Relaxed crystal structures

PdMoF8 (Ima2), relaxed in r2SCAN+U:
{"group": "Ima2", "cell": {"a": 7.925, "b": 7.078, "c": 10.942}, "sites": [["Pd", "4a", 0, 0, 0], ["Mo", "4b", 0.25, 0.2811, 0.2236], ["F", "4b", 0.25, 0.9187, 0.0107], ["F", "4b", 0.25, 0.0348, 0.2753], ["F", "4b", 0.25, 0.5375, 0.2501], ["F", "4b", 0.25, 0.3665, 0.0644], ["F", "8c", 0.0392, 0.197, 0.1561], ["F", "8c", 0.0887, 0.3038, 0.3573]]}
